Relaxed point defects in ZrTe4 (I41/a)

Each is one defect in a periodic cell, named by the atoms that it adds and removes. Nearby atoms may have rearranged, and its site needn't be the most stable one. Unless it was free, the lattice is the bulk crystal's, which may come from another functional.

One interstitial Te atom (Te41Zr10, charge +4), relaxed in r2SCAN:
51
Lattice="3.4765 10.4294 6.7534 10.4294 -3.4765 6.7534 3.4765 10.4294 -6.7534" pbc="T T T"
Te 5.974 11.8 -4.215
Zr 3.252 7.276 -3.395
Te 6.291 8.027 -2.814
Te 6.267 15.129 -2.43
Te 4.132 6.179 -0.676
Te 9.879 8.045 -0.742
Te 4.339 12.406 -0.616
Zr 7.062 6.92 -0.062
Zr 6.872 13.839 0.221
Te 1.749 4.444 0.547
Te 8.101 4.082 0.621
Te 6.072 9.726 0.597
Te 7.783 18.126 0.606
Te 5.642 2.828 0.682
Te 8.413 11.188 0.809
Te 11.412 5.548 2.478
Te 8.108 0.767 2.587
Te 5.791 6.251 2.601
Te 8.193 7.6 2.706
Te 5.685 13.135 2.834
Te 13.094 13.064 2.825
Te 13.846 7.017 2.87
Te 7.885 14.837 2.85
Zr 6.928 3.494 3.307
Zr 7.121 10.48 3.33
Zr 14.17 10.199 3.381
Te 4.281 9.374 3.867
Te 11.113 9.486 3.876
Te 9.771 11.884 4.107
Te 11.095 16.052 4.054
Te 11.204 2.232 4.261
Te 9.506 4.511 4.29
Te 4.443 2.362 4.366
Te 14.626 16.011 5.944
Te 7.626 9.229 5.979
Te 7.857 2.382 6.136
Te 6.126 4.583 6.11
Te 13.083 5.062 6.112
Te 13.314 11.294 6.094
Te 6.093 11.521 6.149
Zr 10.355 10.522 6.68
Zr 10.629 3.498 6.905
Te 9.745 -0.585 7.342
Te 11.358 7.704 7.295
Te 15.88 13.012 7.292
Te 9.084 6.142 7.518
Te 11.871 4.284 9.499
Te 9.231 9.758 9.458
Zr 10.357 6.892 10.035
Te 13.105 8.16 10.589
Zr 13.726 7 13.212

One interstitial Te atom (Te41Zr10, charge -2), relaxed in r2SCAN:
51
Lattice="3.4765 10.4294 6.7534 10.4294 -3.4765 6.7534 3.4765 10.4294 -6.7534" pbc="T T T"
Te 4.706 11.173 -4.024
Zr 3.394 6.887 -3.339
Te 6.192 8.106 -2.668
Te 6.179 15.125 -2.73
Te 4.204 5.665 -0.703
Te 2.719 8.002 -0.654
Te 9.701 8.206 -0.677
Zr 6.942 6.946 -0.002
Zr 6.795 13.929 -0.023
Te 5.938 2.683 0.614
Te 8.019 11.218 0.632
Te 8.235 4.255 0.714
Te 5.705 9.689 0.697
Te 12.672 9.701 0.749
Te 5.589 16.488 0.739
Te 7.831 18.351 0.797
Te 5.732 6.206 2.661
Te 8.082 7.677 2.711
Te 12.671 13.16 2.722
Te 8.172 14.634 2.65
Te 8.168 0.652 2.762
Te 12.721 6.241 2.786
Te 5.744 13.257 2.755
Zr 6.977 3.41 3.327
Zr 6.956 10.525 3.339
Zr 13.878 10.42 3.392
Te 4.097 2.269 3.872
Te 9.828 11.614 3.868
Te 11.053 2.224 4.031
Te 11.142 9.147 4.046
Te 9.711 4.654 4.086
Te 4.23 9.285 4.122
Te 11.177 16.223 4.06
Te 5.905 4.325 5.893
Te 7.953 9.626 5.934
Te 7.766 2.177 6.043
Te 14.619 9.262 6.027
Te 13.176 11.64 6.001
Te 6.204 11.804 6.089
Te 14.69 16.317 6.09
Zr 10.606 10.401 6.728
Zr 10.468 -3.34 6.783
Zr 10.401 3.359 6.772
Te 6.944 6.933 6.799
Te 11.598 0.712 7.481
Te 9.578 6.013 7.541
Te 11.842 7.834 7.472
Te 9.232 9.679 9.394
Te 11.618 4.175 9.535
Zr 10.522 6.999 10.169
Te 13.282 8.216 10.793

One interstitial Te atom (Te41Zr10, charge -4), loosely relaxed in r2SCAN:
51
Lattice="3.4765 10.4294 6.7534 10.4294 -3.4765 6.7534 3.4765 10.4294 -6.7534" pbc="T T T"
Te 4.677 11.186 -4.139
Zr 3.428 6.975 -3.338
Te 5.88 8.166 -2.522
Te 4.314 12.715 -0.807
Te 4.091 5.645 -0.652
Te 2.682 8.041 -0.633
Te 9.673 8.213 -0.627
Zr 6.903 6.926 -0.094
Zr 6.964 14 -0.058
Te 5.821 2.743 0.615
Te 5.911 9.745 0.605
Te 8.246 11.247 0.685
Te 5.625 16.682 0.671
Te 7.852 18.329 0.662
Te 8.191 4.155 0.792
Te 12.559 9.733 0.795
Te 10.39 16.334 1.771
Te 5.642 6.327 2.548
Te 5.69 13.075 2.606
Te 12.825 13.061 2.608
Te 8.144 14.705 2.611
Te 8.058 7.676 2.658
Te 7.888 0.71 2.816
Te 12.685 6.314 2.855
Zr 13.901 10.374 3.345
Zr 6.98 10.547 3.343
Zr 6.936 3.573 3.417
Te 2.724 4.652 3.909
Te 11.129 2.197 3.999
Te 4.203 2.281 4.017
Te 9.821 4.651 3.974
Te 4.129 9.488 4.002
Te 11.132 9.138 4.073
Te 9.789 11.581 4.098
Te 11.631 15.953 4.321
Te 5.846 4.921 5.826
Te 7.613 9.172 5.949
Te 7.862 2.398 5.985
Te 13.164 11.504 6.092
Te 6.322 11.625 6.121
Te 14.685 16.316 6.143
Zr 10.426 3.335 6.699
Zr 10.389 -3.29 6.788
Zr 10.421 10.279 6.77
Te 11.577 0.562 7.303
Te 9.562 6.092 7.439
Te 11.954 7.837 7.586
Te 9.09 9.534 9.32
Te 11.707 4.094 9.578
Zr 10.555 6.939 10.151
Te 13.122 8.368 10.95

One interstitial Te atom (Te41Zr10, charge +1, atomic moments summing to 0.6 μB), relaxed in r2SCAN:
51
Lattice="3.4765 10.4294 6.7534 10.4294 -3.4765 6.7534 3.4765 10.4294 -6.7534" pbc="T T T"
Te 4.573 11.143 -3.986
Zr 3.671 6.88 -3.348
Te 6.211 15.14 -2.737
Te 6.247 8.319 -2.621
Te 4.354 5.655 -0.766
Te 9.698 8.189 -0.72
Te 2.735 7.882 -0.639
Zr 6.954 7.036 0.023
Zr 6.993 13.896 0.02
Zr 6.915 20.662 0.064
Te 8.086 4.197 0.672
Te 8.005 11.085 0.705
Te 5.918 16.711 0.667
Te 8.324 18.098 0.75
Te 5.745 2.715 0.753
Te 5.606 9.694 0.79
Te 1.55 4.363 1.106
Te 12.492 9.199 1.051
Te 5.778 6.243 2.674
Te 8.157 7.646 2.702
Te 12.546 13.133 2.746
Te 5.818 13.198 2.737
Te 8.252 14.512 2.667
Te 8.154 0.714 2.767
Te 12.736 6.05 2.793
Zr 6.921 3.49 3.412
Zr 6.853 10.325 3.433
Zr 13.826 10.43 3.497
Te 11.258 2.245 3.569
Te 4.131 2.304 4.106
Te 4.1 8.99 4.12
Te 9.684 11.434 4.089
Te 11.083 16.332 4.055
Te 9.755 4.512 4.199
Te 11.123 9.093 4.289
Te 10.151 0.483 5.746
Te 6.143 4.824 6.026
Te 6.157 11.528 6.062
Te 13.192 11.693 6.138
Te 7.475 2.422 6.183
Te 7.653 9.211 6.177
Te 14.609 9.326 6.154
Te 14.483 16.201 6.158
Zr 10.456 10.389 6.85
Zr 10.362 3.287 6.901
Te 9.267 6.199 7.41
Te 11.658 7.582 7.536
Te 9.236 9.735 9.504
Te 11.457 4.141 9.607
Zr 10.393 6.942 10.158
Te 13.211 7.924 10.852

One interstitial Te atom (Te41Zr10, charge -1, atomic moments summing to 0.6 μB), relaxed in r2SCAN:
51
Lattice="3.4765 10.4294 6.7534 10.4294 -3.4765 6.7534 3.4765 10.4294 -6.7534" pbc="T T T"
Te 4.701 11.172 -4.017
Zr 3.403 6.878 -3.328
Te 6.206 8.113 -2.68
Te 6.182 15.114 -2.718
Te 4.194 5.658 -0.688
Te 2.739 8.005 -0.654
Te 9.705 8.2 -0.683
Zr 6.942 6.952 -0.012
Zr 6.801 13.918 -0.013
Te 5.934 2.707 0.627
Te 8.02 11.195 0.649
Te 8.24 4.245 0.715
Te 5.691 9.705 0.691
Te 12.668 9.707 0.74
Te 5.574 16.514 0.743
Te 7.808 18.347 0.807
Te 5.751 6.206 2.65
Te 8.178 14.634 2.65
Te 8.087 7.687 2.694
Te 12.675 13.186 2.712
Te 8.195 0.643 2.751
Te 12.727 6.237 2.785
Te 5.745 13.269 2.755
Zr 6.993 3.414 3.328
Zr 6.936 10.522 3.342
Zr 13.868 10.417 3.394
Te 4.107 2.272 3.913
Te 9.803 11.605 3.899
Te 11.056 2.224 4.029
Te 9.722 4.655 4.085
Te 11.127 9.153 4.059
Te 4.236 9.272 4.13
Te 11.177 16.222 4.051
Te 5.926 4.331 5.905
Te 7.774 2.164 6.035
Te 7.895 9.62 5.962
Te 13.172 11.655 5.997
Te 14.59 9.266 6.063
Te 6.207 11.83 6.082
Te 14.689 16.31 6.082
Te 6.902 6.936 6.735
Zr 10.594 10.41 6.727
Zr 10.464 -3.342 6.781
Zr 10.409 3.359 6.763
Te 11.591 0.692 7.479
Te 9.601 6.06 7.517
Te 11.858 7.76 7.452
Te 9.252 9.696 9.386
Te 11.621 4.157 9.538
Zr 10.527 7.004 10.17
Te 13.305 8.207 10.777

Zr in place of one Te atom (Te39Zr11, charge +2), relaxed in r2SCAN:
50
Lattice="3.4765 10.4294 6.7534 10.4294 -3.4765 6.7534 3.4765 10.4294 -6.7534" pbc="T T T"
Zr 5.003 12.199 -4.03
Zr 3.419 6.979 -3.386
Te 6.179 8.138 -2.748
Te 6.334 15.093 -2.657
Te 9.757 8.233 -0.76
Te 4.181 5.8 -0.711
Zr 7.013 6.973 -0.052
Zr 6.888 20.655 -0.071
Zr 6.862 13.832 -0.005
Te 8.15 4.03 0.548
Te 1.448 4.179 0.626
Te 8.127 17.943 0.602
Te 5.704 2.74 0.741
Te 5.724 9.661 0.705
Te 8.077 11.114 0.722
Te 5.659 16.677 0.68
Te 13.115 9.534 1.007
Te 12.224 13.34 2.283
Te 5.925 6.206 2.647
Te 8.274 7.677 2.622
Te 8.046 14.637 2.63
Te 5.726 13.105 2.765
Te 13.631 6.468 2.855
Zr 7.025 3.392 3.325
Zr 6.913 10.318 3.371
Zr 13.868 11.227 3.364
Te 4.173 2.14 3.996
Te 11.103 2.236 4.036
Te 9.77 4.652 3.998
Te 4.119 9.18 4.03
Te 11.161 9.501 3.998
Te 9.504 11.703 4.148
Te 11.125 16.243 4.061
Te 14.635 9.175 5.668
Te 7.644 2.058 5.91
Te 7.639 9.112 6.049
Te 6.234 4.438 6.058
Te 13.115 4.639 6.139
Te 13.204 11.701 6.192
Te 14.506 16.215 6.285
Zr 10.322 3.464 6.665
Zr 10.38 10.433 6.738
Te 6.132 11.391 6.714
Te 9.323 6.22 7.432
Te 11.648 7.674 7.478
Te 9.197 9.656 9.424
Te 11.596 11.048 9.405
Te 11.268 3.956 9.56
Zr 10.433 6.922 10.178
Te 13.192 8.115 10.87

Zr in place of one Te atom (Te39Zr11, charge +3, atomic moments summing to 0.7 μB), loosely relaxed in r2SCAN:
50
Lattice="3.4765 10.4294 6.7534 10.4294 -3.4765 6.7534 3.4765 10.4294 -6.7534" pbc="T T T"
Zr 5.011 12.172 -4.087
Zr 3.419 6.979 -3.372
Te 6.174 8.16 -2.737
Te 6.406 15.103 -2.66
Te 9.767 8.246 -0.762
Te 4.185 5.825 -0.687
Zr 6.872 20.589 -0.1
Zr 7.017 7.013 -0.042
Zr 6.878 13.839 0.008
Te 8.163 4.027 0.543
Te 1.466 4.175 0.642
Te 8.135 17.916 0.616
Te 5.709 2.755 0.736
Te 5.694 9.678 0.695
Te 8.061 11.106 0.703
Te 5.653 16.683 0.688
Te 13.123 9.515 0.99
Te 12.197 13.335 2.382
Te 8.319 7.693 2.607
Te 5.986 6.204 2.667
Te 8.031 14.637 2.662
Te 13.639 6.478 2.847
Te 5.714 13.103 2.755
Zr 7.056 3.368 3.327
Zr 6.894 10.308 3.348
Zr 13.89 11.248 3.378
Te 4.169 2.129 3.99
Te 9.787 4.639 4.014
Te 4.102 9.134 3.996
Te 11.187 9.539 3.992
Te 11.122 2.224 4.061
Te 9.483 11.705 4.123
Te 11.111 16.263 4.079
Te 14.606 9.257 5.666
Te 7.67 2.02 5.901
Te 7.634 9.106 6.027
Te 6.266 4.401 6.069
Te 13.093 4.647 6.14
Te 13.169 11.782 6.214
Te 14.484 16.211 6.281
Te 6.131 11.374 6.647
Zr 10.304 3.456 6.686
Zr 10.373 10.45 6.732
Te 9.294 6.225 7.427
Te 11.618 7.684 7.486
Te 9.18 9.667 9.436
Te 11.601 11.022 9.396
Te 11.255 3.92 9.56
Zr 10.414 6.935 10.176
Te 13.187 8.079 10.858

Zr in place of one Te atom (Te39Zr11, charge +1, atomic moments summing to 0.6 μB), loosely relaxed in r2SCAN:
50
Lattice="3.4765 10.4294 6.7534 10.4294 -3.4765 6.7534 3.4765 10.4294 -6.7534" pbc="T T T"
Zr 4.972 12.217 -4.018
Zr 3.43 6.978 -3.385
Te 6.184 8.113 -2.787
Te 6.299 15.121 -2.635
Te 4.226 12.627 -1.077
Te 9.731 8.263 -0.781
Te 4.206 5.795 -0.725
Te 2.703 8.101 -0.599
Zr 7.028 6.978 -0.061
Zr 6.937 20.704 -0.052
Zr 6.861 13.859 0.007
Te 8.177 4.05 0.559
Te 8.076 17.945 0.591
Te 5.733 2.739 0.714
Te 1.424 4.194 0.677
Te 5.723 9.661 0.674
Te 8.066 11.131 0.704
Te 5.632 16.645 0.702
Te 13.074 9.507 0.998
Te 12.217 13.344 2.28
Te 5.924 6.226 2.642
Te 8.295 7.663 2.607
Te 8.057 14.638 2.635
Te 5.735 13.106 2.794
Te 13.649 6.464 2.898
Zr 7.022 3.403 3.316
Zr 6.906 10.295 3.338
Zr 13.839 11.218 3.378
Te 4.164 2.174 4
Te 9.784 4.639 4.014
Te 4.109 9.195 4.012
Te 11.162 9.473 3.99
Te 11.112 2.22 4.052
Te 9.503 11.677 4.13
Te 11.154 16.224 4.086
Te 7.647 2.075 5.9
Te 6.231 4.457 6.049
Te 7.668 9.096 5.995
Te 13.186 11.681 6.191
Te 14.545 16.278 6.286
Zr 10.346 3.446 6.684
Zr 10.362 10.404 6.725
Te 6.136 11.365 6.747
Te 9.328 6.206 7.433
Te 11.651 7.669 7.482
Te 9.166 9.643 9.409
Te 11.565 11.04 9.405
Te 11.259 3.957 9.588
Zr 10.442 6.93 10.183
Te 13.195 8.14 10.844

Te in place of one Zr atom (Te41Zr9, charge +2), loosely relaxed in r2SCAN:
50
Lattice="3.4765 10.4294 6.7534 10.4294 -3.4765 6.7534 3.4765 10.4294 -6.7534" pbc="T T T"
Te 3.685 10.355 -6.458
Te 4.487 11.27 -3.735
Zr 3.609 6.801 -3.285
Te 6.294 15.106 -2.655
Te 6.165 8.262 -2.596
Te 7.646 12.707 -2.57
Te 9.715 8.117 -0.654
Te 4.18 5.663 -0.587
Te 2.764 8.028 -0.632
Zr 6.88 7.003 0.019
Zr 7.052 13.914 0.068
Te 12.733 9.75 0.254
Te 8.296 17.887 0.513
Te 8.066 11.057 0.644
Te 5.616 9.74 0.686
Te 5.748 2.808 0.768
Te 8.087 4.266 0.779
Te 5.845 16.644 0.822
Te 8.153 7.653 2.622
Te 12.584 13.329 2.623
Te 8.144 0.812 2.668
Te 5.735 13.113 2.698
Te 5.755 6.295 2.806
Te 8.163 14.44 2.833
Te 12.696 6.044 2.86
Zr 6.929 10.345 3.349
Zr 13.812 10.645 3.389
Zr 6.931 3.515 3.498
Te 11.258 9.205 4.028
Te 4.075 9.395 3.992
Te 9.707 11.528 3.99
Te 10.918 16.26 3.975
Te 11.169 2.184 4.091
Te 9.759 4.548 4.1
Te 14.431 16.1 5.864
Te 6.483 11.603 5.97
Te 13.151 11.902 6.022
Te 7.711 9.151 6.081
Te 14.596 9.533 6.068
Te 7.679 2.133 6.173
Te 6.366 4.678 6.286
Zr 10.421 10.533 6.722
Zr 10.418 3.427 6.768
Te 12.012 7.921 7.13
Te 9.545 6.327 7.335
Te 11.624 0.687 7.537
Te 9.318 9.712 9.349
Te 11.579 4.158 9.525
Te 12.956 8.142 9.994
Zr 10.221 6.86 10.186

Te in place of one Zr atom (Te41Zr9, charge +4), loosely relaxed in r2SCAN:
50
Lattice="3.4765 10.4294 6.7534 10.4294 -3.4765 6.7534 3.4765 10.4294 -6.7534" pbc="T T T"
Te 4.543 11.394 -3.665
Zr 3.562 6.781 -3.367
Te 6.11 8.229 -2.754
Te 6.207 15.215 -2.664
Te 4.213 5.531 -0.741
Te 2.747 7.873 -0.683
Te 9.643 8.321 -0.675
Zr 6.934 6.896 -0.077
Zr 7.036 13.981 -0.025
Te 13.733 7.013 0.145
Te 8.113 18.044 0.173
Te 5.285 9.437 0.424
Te 12.587 9.934 0.488
Te 7.772 11.039 0.568
Te 8.112 4.172 0.749
Te 5.799 2.68 0.823
Te 5.771 16.682 0.771
Te 8.111 7.654 2.539
Te 8.282 14.523 2.643
Te 5.831 6.077 2.652
Te 5.871 13.164 2.834
Te 12.619 13.396 2.812
Te 8.165 0.633 2.852
Te 12.822 6.121 2.918
Te 4.455 9.054 3.262
Zr 7.155 10.443 3.446
Zr 13.733 10.668 3.484
Zr 6.984 3.369 3.571
Te 9.875 11.595 3.998
Te 11.123 16.319 3.961
Te 11.107 2.242 4.095
Te 4.086 2.386 4.068
Te 9.717 4.626 4.159
Te 11.198 9.177 4.182
Te 6.317 11.623 5.924
Te 14.373 16.289 6.002
Te 7.695 9.225 6.107
Te 6.297 4.827 6.204
Te 13.152 11.812 6.193
Te 7.516 2.203 6.332
Te 14.641 9.474 6.274
Zr 10.295 3.439 6.803
Zr 10.494 10.416 6.795
Te 9.397 6.362 7.369
Te 11.831 7.713 7.429
Te 11.541 0.764 7.612
Te 9.21 9.755 9.377
Te 11.578 4.279 9.469
Zr 10.458 7.093 10.136
Te 13.351 7.89 10.675

Te in place of one Zr atom (Te41Zr9, charge -2), loosely relaxed in r2SCAN:
50
Lattice="3.4765 10.4294 6.7534 10.4294 -3.4765 6.7534 3.4765 10.4294 -6.7534" pbc="T T T"
Te 3.595 10.243 -6.471
Te 5.059 11.351 -3.708
Zr 3.457 6.792 -3.324
Te 6.086 8.071 -2.665
Te 6.171 15.354 -2.652
Te 4.312 12.639 -0.971
Te 9.694 8.224 -0.661
Te 4.254 5.546 -0.643
Te 2.752 7.907 -0.623
Zr 6.949 6.945 0.01
Zr 6.909 13.987 -0.042
Te 5.937 2.755 0.485
Te 8.019 11.139 0.525
Te 8.013 17.932 0.524
Te 12.793 9.749 0.62
Te 5.67 9.656 0.741
Te 8.252 4.284 0.846
Te 5.571 16.629 0.819
Te 8.214 14.55 2.618
Te 7.895 0.723 2.711
Te 5.708 6.315 2.695
Te 8.146 7.64 2.667
Te 5.788 13.176 2.662
Te 12.685 13.229 2.747
Te 13.054 6.158 3.086
Zr 7.001 10.418 3.331
Zr 6.975 3.583 3.394
Zr 13.844 10.525 3.411
Te 4.158 2.565 3.965
Te 11.27 8.989 4.047
Te 9.824 11.349 3.95
Te 11.047 2.146 4.126
Te 9.798 4.601 4.125
Te 4.135 9.634 4.061
Te 11.12 16.228 4.053
Te 14.409 16.221 5.777
Te 7.605 9.142 6.011
Te 6.699 11.718 5.955
Te 7.603 2.28 6.133
Te 6.204 4.716 6.077
Te 13.042 11.543 6.17
Zr 10.417 10.298 6.711
Zr 10.384 3.428 6.807
Te 9.303 6.178 7.318
Te 11.68 0.711 7.53
Te 11.782 7.677 7.704
Te 8.996 9.75 9.302
Te 11.573 4.275 9.491
Zr 10.306 7.049 10.086
Te 13.102 8.584 10.381

Te in place of one Zr atom (Te41Zr9, charge -4), loosely relaxed in r2SCAN:
50
Lattice="3.4765 10.4294 6.7534 10.4294 -3.4765 6.7534 3.4765 10.4294 -6.7534" pbc="T T T"
Te 3.474 10.205 -6.289
Te 4.813 11.535 -3.647
Zr 3.426 6.793 -3.387
Te 6.029 8.165 -2.682
Te 4.534 12.528 -0.999
Te 2.673 7.998 -0.729
Te 4.207 5.649 -0.611
Te 9.733 8.135 -0.645
Zr 7.048 13.926 -0.071
Zr 6.927 7.004 0.024
Te 5.813 2.812 0.461
Te 8.071 11.055 0.52
Te 8.016 17.898 0.504
Te 12.761 9.745 0.633
Te 5.596 16.488 0.696
Te 8.132 4.364 0.841
Te 5.679 9.65 0.821
Te 5.819 13.153 2.618
Te 8.23 14.531 2.641
Te 7.896 0.805 2.713
Te 8.201 7.663 2.655
Te 12.714 13.252 2.738
Te 5.729 6.37 2.789
Te 12.663 5.825 2.884
Zr 6.999 10.408 3.343
Zr 6.96 3.641 3.433
Zr 13.89 10.53 3.492
Te 9.82 11.372 3.948
Te 4.348 2.477 4.02
Te 2.875 4.818 4.036
Te 4.096 9.583 3.99
Te 11.112 16.341 4.028
Te 11.04 2.12 4.1
Te 11.318 9.053 4.103
Te 9.692 4.528 4.194
Te 14.376 16.107 5.673
Te 7.624 9.182 6.009
Te 6.604 11.715 5.992
Te 7.601 2.252 6.217
Te 6.28 4.751 6.156
Te 12.98 11.683 6.172
Zr 10.506 10.405 6.72
Zr 10.371 3.399 6.806
Te 9.416 6.207 7.278
Te 11.669 0.708 7.536
Te 11.853 7.76 7.693
Te 9.036 9.751 9.321
Te 11.644 4.242 9.444
Zr 10.36 7.055 10.047
Te 13.129 8.535 10.441

Te in place of one Zr atom (Te41Zr9, charge -6), relaxed in r2SCAN:
50
Lattice="3.4765 10.4294 6.7534 10.4294 -3.4765 6.7534 3.4765 10.4294 -6.7534" pbc="T T T"
Te 3.437 10.136 -6.323
Te 4.902 11.602 -3.667
Zr 3.377 6.783 -3.322
Te 6.043 8.102 -2.81
Te 6.254 15.348 -2.595
Te 4.531 12.438 -1.036
Te 9.663 8.529 -0.872
Te 2.737 8.109 -0.683
Te 4.329 5.772 -0.561
Zr 7.205 6.951 -0.125
Zr 6.971 13.987 -0.069
Te 8.16 11.242 0.512
Te 5.644 2.705 0.605
Te 7.978 4.221 0.642
Te 5.891 9.582 0.639
Te 7.921 17.816 0.597
Te 12.878 9.847 0.699
Te 5.627 12.996 2.5
Te 8.399 7.704 2.558
Te 5.976 6.329 2.71
Te 7.99 14.519 2.689
Te 7.91 0.874 2.759
Te 12.738 13.278 2.774
Te 12.703 5.878 2.923
Zr 7.021 10.359 3.219
Zr 7.001 3.545 3.445
Zr 13.958 10.589 3.525
Te 4.225 9.116 3.702
Te 11.056 16.256 3.851
Te 9.788 11.438 3.983
Te 4.392 2.596 4.058
Te 9.641 4.435 4.126
Te 11.344 9.156 4.115
Te 11.231 2.065 4.33
Te 6.387 11.632 5.716
Te 7.628 9.197 5.959
Te 13.923 16.371 6.134
Te 6.292 4.747 6.242
Te 7.694 2.263 6.294
Te 13 11.627 6.263
Zr 10.435 3.473 6.835
Zr 10.473 10.42 6.764
Te 9.419 6.291 7.22
Te 15.84 13.042 7.477
Te 11.794 0.789 7.621
Te 11.819 7.794 7.696
Te 9.022 9.673 9.274
Te 11.609 4.367 9.524
Zr 10.302 7.074 10.054
Te 13.13 8.062 10.696

Te in place of one Zr atom (Te41Zr9, charge +1, atomic moments summing to 0.6 μB), loosely relaxed in r2SCAN:
50
Lattice="3.4765 10.4294 6.7534 10.4294 -3.4765 6.7534 3.4765 10.4294 -6.7534" pbc="T T T"
Te 3.664 10.327 -6.462
Te 4.508 11.266 -3.727
Zr 3.578 6.819 -3.29
Te 6.279 15.128 -2.658
Te 6.153 8.27 -2.611
Te 7.642 12.732 -2.577
Te 2.756 8.026 -0.65
Te 4.203 5.673 -0.592
Te 9.716 8.118 -0.65
Zr 6.884 7.019 0.021
Zr 7.046 13.943 0.063
Te 12.759 9.738 0.285
Te 8.249 17.891 0.524
Te 8.061 11.082 0.638
Te 5.766 2.806 0.737
Te 5.618 9.752 0.703
Te 8.091 4.289 0.791
Te 5.807 16.629 0.818
Te 8.149 7.665 2.635
Te 12.606 13.314 2.634
Te 8.147 0.808 2.661
Te 5.741 13.135 2.702
Te 5.757 6.29 2.806
Te 8.169 14.472 2.817
Te 12.641 6.014 2.867
Zr 6.943 10.377 3.36
Zr 13.809 10.588 3.39
Zr 6.93 3.509 3.489
Te 11.263 9.161 4.041
Te 4.109 9.358 4.006
Te 9.71 11.498 3.984
Te 10.924 16.273 3.98
Te 11.16 2.169 4.092
Te 9.753 4.537 4.103
Te 14.408 16.091 5.859
Te 6.528 11.66 5.956
Te 13.133 11.882 6.013
Te 7.689 9.182 6.09
Te 14.612 9.518 6.061
Te 7.681 2.142 6.172
Te 6.377 4.682 6.271
Zr 10.417 10.524 6.714
Zr 10.42 3.419 6.774
Te 12.009 7.92 7.125
Te 9.549 6.322 7.339
Te 11.635 0.693 7.548
Te 9.318 9.711 9.347
Te 11.592 4.167 9.524
Te 12.973 8.102 10.001
Zr 10.233 6.864 10.191
